Relaxed surfaces of SiAl26Ni9Li12 (P-3m1)

Miller indices refer to the conventional cell with roughly a = 8.5 Å, c = 10.4 Å. A slab's termination, or an adsorbate's site, needn't be the most stable one. Unless it was free, the lattice is the bulk crystal's, which may come from another functional.

A (11-20) slab (78 Al, 36 Li, 27 Ni and 3 Si atoms), relaxed in r2SCAN+rVV10 with the first 48 atoms held:
144
Lattice="10.2644 0 0 0 14.5212 0 0 0 24.6307" pbc="T T F"
Ni 0 0 11.222
Li 5.132 0 11.222
Al 2.529 0.105 11.222
Li 1.697 2.42 11.222
Al 4.159 2.42 11.222
Al 6.835 2.42 11.222
Al 9.51 2.42 11.222
Al 0.885 4.754 11.222
Li 8.536 4.823 11.222
Ni 3.403 4.853 11.222
Al 5.945 4.944 11.222
Si 0 7.261 11.222
Al 2.652 7.261 11.222
Li 5.132 7.261 11.222
Al 7.612 7.261 11.222
Al 4.32 9.577 11.222
Li 1.729 9.698 11.222
Ni 6.861 9.668 11.222
Al 9.38 9.767 11.222
Al 0.754 12.101 11.222
Al 3.43 12.101 11.222
Al 6.105 12.101 11.222
Li 8.567 12.101 11.222
Al 7.735 14.416 11.222
Al 0.885 1.253 13.243
Al 2.529 3.578 13.227
Al 4.32 6.102 13.228
Al 5.945 8.419 13.228
Al 7.735 10.943 13.227
Al 9.38 13.268 13.243
Ni 3.403 1.204 13.329
Li 8.536 1.219 13.303
Ni 0 3.63 13.318
Li 5.132 3.63 13.318
Li 1.729 6.042 13.333
Ni 6.861 6.057 13.307
Ni 3.403 8.465 13.307
Li 8.536 8.479 13.333
Ni 0 10.891 13.318
Li 5.132 10.891 13.318
Li 1.729 13.303 13.303
Ni 6.861 13.317 13.329
Al 5.945 1.158 13.408
Al 7.735 3.683 13.409
Al 9.38 6.007 13.392
Al 0.885 8.514 13.392
Al 2.529 10.838 13.409
Al 4.32 13.363 13.408
Li 5.132 0 5.531
Li 8.531 4.792 5.52
Li 1.734 9.73 5.52
Li 1.688 2.388 6.141
Li 5.132 7.261 6.135
Li 8.576 12.133 6.141
Al 3.413 4.845 6.814
Al 6.851 9.676 6.814
Si 0 0 6.979
Al 7.535 0.06 7.063
Al 4.356 2.257 7.058
Al 9.292 2.548 7.067
Al 6.163 4.801 7.062
Al 0.66 4.867 7.061
Al 7.803 7.085 7.059
Al 2.462 7.437 7.059
Al 4.101 9.72 7.062
Al 9.605 9.654 7.061
Al 0.973 11.974 7.067
Al 5.908 12.264 7.058
Al 2.73 14.461 7.063
Ni 6.842 2.414 7.232
Ni 0 7.261 7.247
Ni 3.422 12.108 7.232
Al 5.894 1.092 8.969
Al 7.777 3.754 8.97
Al 9.334 5.947 8.989
Al 0.931 8.575 8.989
Al 2.488 10.767 8.97
Al 4.37 13.429 8.969
Al 0.888 1.267 9.112
Al 2.509 3.55 9.068
Li 5.139 3.617 9.143
Li 1.714 6.047 9.129
Al 4.334 6.119 9.078
Al 5.931 8.403 9.078
Li 8.55 8.474 9.129
Li 5.125 10.904 9.143
Al 7.755 10.971 9.068
Al 9.376 13.254 9.112
Ni 3.393 1.211 9.211
Li 8.524 1.223 9.164
Ni 0.003 3.629 9.219
Ni 6.846 6.065 9.227
Ni 3.418 8.456 9.227
Ni 10.262 10.893 9.219
Li 1.741 13.298 9.164
Ni 6.872 13.311 9.211
Ni 6.86 2.408 15.308
Ni 0 7.261 15.291
Ni 3.405 12.113 15.308
Si 0 0 15.357
Li 5.132 0 15.435
Li 1.725 2.436 15.369
Al 3.424 4.838 15.422
Li 8.562 4.835 15.431
Li 5.132 7.261 15.37
Li 1.703 9.687 15.431
Al 6.84 9.684 15.422
Li 8.54 12.085 15.369
Al 7.637 0.07 15.501
Al 4.38 2.368 15.519
Al 9.325 2.453 15.495
Al 6.075 4.764 15.51
Al 0.779 4.916 15.517
Al 7.797 7.206 15.515
Al 2.468 7.316 15.515
Al 9.485 9.606 15.517
Al 4.189 9.757 15.51
Al 0.939 12.068 15.495
Al 5.885 12.153 15.519
Al 2.627 14.451 15.501
Ni 3.402 1.193 17.335
Ni 10.257 3.601 17.332
Ni 6.85 6.043 17.349
Ni 3.414 8.478 17.349
Ni 0.008 10.92 17.332
Ni 6.862 13.329 17.335
Al 5.97 1.176 17.482
Al 7.721 3.643 17.477
Al 9.392 6.018 17.482
Al 0.873 8.503 17.482
Al 2.543 10.878 17.477
Al 4.294 13.345 17.482
Al 0.89 1.258 17.564
Al 2.474 3.496 17.622
Al 4.36 6.164 17.621
Al 5.905 8.357 17.621
Al 7.791 11.025 17.622
Al 9.374 13.263 17.564
Li 5.129 3.624 18.509
Li 1.712 6.05 18.514
Li 8.552 8.472 18.514
Li 5.135 10.897 18.509
Li 8.525 1.221 18.602
Li 1.74 13.301 18.602

A (01-12) slab (78 Al, 36 Li, 27 Ni and 3 Si atoms), relaxed in r2SCAN+rVV10 with the first 48 atoms held:
144
Lattice="8.3838 0 0 0 17.7827 0 0 0 24.6554" pbc="T T F"
Al 4.192 1.541 11.234
Al 4.192 4.393 11.243
Al 4.192 7.46 11.247
Al 4.192 10.314 11.222
Al 4.192 13.406 11.221
Al 4.192 16.237 11.226
Ni 2.096 2.964 11.317
Ni 6.288 2.964 11.317
Li 2.081 5.932 11.297
Li 6.303 5.932 11.297
Ni 2.107 8.876 11.328
Ni 6.277 8.876 11.328
Li 2.096 11.856 11.317
Li 6.288 11.856 11.317
Ni 2.085 14.835 11.305
Ni 6.299 14.835 11.305
Li 2.111 17.78 11.337
Li 6.273 17.78 11.337
Al 0 1.536 11.391
Al 0 4.388 11.4
Al 0 7.474 11.408
Al 0 10.306 11.413
Al 0 13.398 11.412
Al 0 16.252 11.387
Ni 0 0.002 13.39
Al 2.005 1.548 13.412
Al 6.379 1.548 13.412
Li 4.192 2.941 13.417
Li 0 2.973 13.401
Al 2.021 4.395 13.411
Al 6.362 4.395 13.411
Ni 0 5.929 13.412
Si 4.192 5.929 13.412
Al 2.021 7.463 13.413
Al 6.362 7.463 13.413
Li 0 8.885 13.424
Li 4.192 8.917 13.407
Al 2.005 10.31 13.412
Al 6.379 10.31 13.412
Ni 0 11.856 13.434
Al 4.192 11.861 13.406
Al 2.006 13.405 13.407
Al 6.378 13.405 13.407
Li 0 14.82 13.412
Li 4.192 14.82 13.412
Al 2.006 16.235 13.417
Al 6.378 16.235 13.417
Al 4.192 17.779 13.419
Li 2.128 0.004 6.052
Li 6.256 0.004 6.052
Li 2.093 5.907 6.15
Li 6.291 5.907 6.15
Li 2.096 11.877 6.15
Li 6.288 11.877 6.15
Al 0 4.265 7.016
Al 0 7.552 7.017
Al 0 10.234 7.018
Al 0 13.515 7.016
Al 0 1.545 7.075
Al 4.192 13.415 7.146
Al 0 16.245 7.078
Al 4.192 1.506 7.166
Al 4.192 4.378 7.154
Al 4.192 7.441 7.155
Al 4.192 10.332 7.152
Al 4.192 16.284 7.164
Ni 2.09 2.93 7.304
Ni 6.294 2.93 7.304
Ni 2.104 8.891 7.285
Ni 6.28 8.891 7.285
Ni 2.089 14.857 7.304
Ni 6.295 14.857 7.304
Al 2.191 1.463 9.143
Al 6.193 1.463 9.143
Al 2.207 4.455 9.12
Al 6.177 4.455 9.12
Al 2.205 7.394 9.118
Al 6.179 7.394 9.118
Al 2.205 10.384 9.124
Al 6.178 10.384 9.124
Al 2.206 13.33 9.12
Al 6.177 13.33 9.12
Al 2.187 16.328 9.139
Al 6.197 16.328 9.139
Li 4.192 2.954 9.214
Al 0 5.924 9.207
Li 4.192 8.885 9.206
Al 0 11.859 9.213
Li 4.192 14.836 9.202
Si 0 0.008 9.283
Ni 4.192 0.003 9.337
Li 0 2.98 9.269
Ni 4.192 5.925 9.343
Li 0 8.892 9.269
Ni 4.192 11.859 9.315
Li 0 14.8 9.272
Ni 2.094 2.984 15.409
Ni 6.29 2.984 15.409
Ni 2.087 8.889 15.414
Ni 6.297 8.889 15.414
Ni 2.073 14.804 15.424
Ni 6.311 14.804 15.424
Al 0 1.575 15.543
Li 2.098 5.937 15.501
Li 6.286 5.937 15.501
Al 0 10.296 15.521
Li 2.12 11.854 15.463
Li 6.264 11.854 15.463
Al 0 13.409 15.525
Li 2.115 17.78 15.488
Li 6.269 17.78 15.488
Al 4.192 4.327 15.647
Al 0 4.361 15.557
Al 0 7.504 15.57
Al 0 16.211 15.556
Al 4.192 1.639 15.673
Al 4.192 7.552 15.653
Al 4.192 10.231 15.652
Al 4.192 13.475 15.651
Al 4.192 16.138 15.672
Ni 4.192 5.945 17.392
Ni 4.192 11.853 17.399
Ni 4.192 17.771 17.394
Al 2.263 1.556 17.568
Al 6.121 1.556 17.568
Al 2.278 4.384 17.573
Al 6.105 4.384 17.573
Al 2.267 7.501 17.577
Al 6.117 7.501 17.577
Al 2.263 10.334 17.565
Al 6.121 10.334 17.565
Al 2.261 13.37 17.561
Al 6.123 13.37 17.561
Al 2.254 16.212 17.571
Al 6.13 16.212 17.571
Si 0 11.841 17.654
Al 0 0.005 17.816
Al 0 5.933 17.824
Li 0 2.975 18.488
Li 0 8.93 18.502
Li 0 14.78 18.48
Li 4.192 2.957 19.109
Li 4.192 8.959 19.105
Li 4.192 14.753 19.09

A (0001) slab (26 Al, 12 Li, 9 Ni and 1 Si atoms), relaxed in r2SCAN+rVV10 with the first 20 atoms held:
48
Lattice="8.3838 0 0 -4.1919 7.2606 0 0 0 24.3244" pbc="T T F"
Li 0 0 10.433
Li 4.192 0 10.433
Li -2.096 3.63 10.433
Li 2.096 3.63 10.433
Al 0 2.317 11.246
Al -2.186 6.102 11.246
Al 2.186 6.102 11.246
Al 4.192 2.42 11.406
Al 0 4.84 12.136
Ni 2.085 1.204 12.162
Ni 6.299 1.204 12.162
Ni 4.192 4.853 12.162
Al 0 0 12.914
Al 4.192 0.105 13.037
Al 2.187 3.578 13.037
Al 6.197 3.578 13.037
Li 0 2.437 13.837
Li -2.081 6.042 13.837
Li 2.081 6.042 13.837
Li 4.192 2.42 13.869
Li 2.1 1.177 6.842
Li 4.222 4.853 6.842
Al -1.838 3.691 7.898
Al 1.862 3.765 7.903
Al 0.076 7.007 7.898
Al 8.316 0.039 8.023
Al 4.187 2.423 8.4
Ni -2.111 6.059 8.74
Ni 0.027 2.412 8.817
Ni 2.117 6.031 8.817
Al -0.009 4.846 9.399
Al 6.347 1.176 9.452
Al 2.028 1.166 9.558
Al 4.197 4.921 9.558
Al 6.212 1.254 14.733
Al 2.173 1.241 14.832
Al 4.204 4.758 14.832
Al -0.01 4.846 14.889
Ni -2.08 3.611 15.545
Ni 2.086 3.636 15.462
Ni 0.025 7.256 15.545
Si 8.37 0.008 15.743
Al 0.079 2.54 16.339
Al 4.129 2.456 16.302
Al 2.031 5.922 16.339
Al -2.018 6.006 16.342
Li 6.31 1.197 17.445
Li -0.02 4.852 17.724

A (01-11) slab (52 Al, 24 Li, 18 Ni and 2 Si atoms), relaxed in r2SCAN+rVV10 with the first 36 atoms held:
96
Lattice="8.3838 0 0 -4.1919 12.5728 0 0 0 25.9911" pbc="T T F"
Al 0 7.779 10.972
Al 2.171 1.446 11.058
Al 6.213 1.446 11.058
Al 4.192 7.708 11.149
Li 0 2.819 11.538
Li 4.192 2.783 11.542
Ni -2.107 9.099 11.529
Ni 2.107 9.099 11.529
Al 0 10.447 11.921
Al 2.187 4.131 12.007
Al 6.197 4.131 12.007
Al 4.192 10.408 12.078
Al 0 5.595 12.517
Ni 4.192 5.581 12.543
Li -2.081 11.865 12.54
Li 2.081 11.865 12.54
Al 4.192 0.782 12.958
Al -2.186 7.051 13.034
Al 2.186 7.051 13.034
Al 0 0.725 13.103
Ni 2.096 2.096 13.51
Ni 6.288 2.096 13.51
Li 0 8.383 13.51
Li 4.192 8.383 13.51
Al 4.192 3.468 13.917
Al -2.186 9.715 13.986
Al 2.186 9.715 13.986
Al 0 3.411 14.062
Li 2.081 4.901 14.48
Li 6.303 4.901 14.48
Al 0 11.17 14.503
Ni 4.192 11.185 14.477
Al 4.192 6.358 14.942
Al 2.005 0.062 15.013
Al 6.379 0.062 15.013
Al 0 6.318 15.099
Li 0.001 3.966 7.176
Al 4.192 9.396 7.157
Al 0 9.244 7.275
Li 4.193 4.079 7.42
Li 2.138 1.093 7.617
Li 6.246 1.094 7.617
Ni -2.101 10.528 7.82
Ni 2.102 10.528 7.82
Al 4.192 11.894 8.073
Al 1.928 5.57 8.154
Al 6.457 5.57 8.154
Al 0 11.866 8.16
Al 4.193 6.912 8.336
Ni 0.001 7.005 8.694
Al -2.022 8.391 8.91
Al 2.023 8.392 8.91
Al 0 2.093 9.095
Al 4.192 1.995 9.192
Ni 2.084 3.44 9.576
Ni 6.299 3.441 9.575
Li 0 9.796 9.611
Li 4.192 9.772 9.657
Al 0 4.797 9.859
Al 4.191 4.771 10.039
Al -1.996 11.238 10.026
Al 1.996 11.238 10.027
Si -0.001 0.005 10.639
Li -2.096 6.314 10.576
Li 2.096 6.315 10.576
Ni 0 12.567 10.685
Ni -2.117 7.678 15.385
Ni 2.117 7.678 15.385
Li 0 1.369 15.483
Li 4.192 1.377 15.454
Al 2.016 2.777 16.022
Al 6.368 2.777 16.022
Al 4.191 8.975 15.981
Al 0 8.836 16.056
Li -2.071 10.472 16.368
Li 2.07 10.472 16.369
Ni 0 4.201 16.486
Si 4.193 4.255 16.678
Al -1.917 5.752 16.922
Al 1.916 5.752 16.923
Al 4.191 11.938 17.06
Al -0.001 11.951 17.167
Ni 2.099 0.712 17.349
Ni 6.283 0.713 17.349
Al 0 1.982 17.838
Al -1.958 8.366 17.875
Al 1.958 8.365 17.876
Al 4.192 1.868 18.004
Li 4.192 6.72 18.228
Ni 0 9.804 18.199
Li 2.126 3.581 18.622
Li 6.257 3.582 18.621
Al 4.191 9.707 18.666
Li 0 6.531 18.84
Al -1.956 11.218 18.799
Al 1.955 11.22 18.8
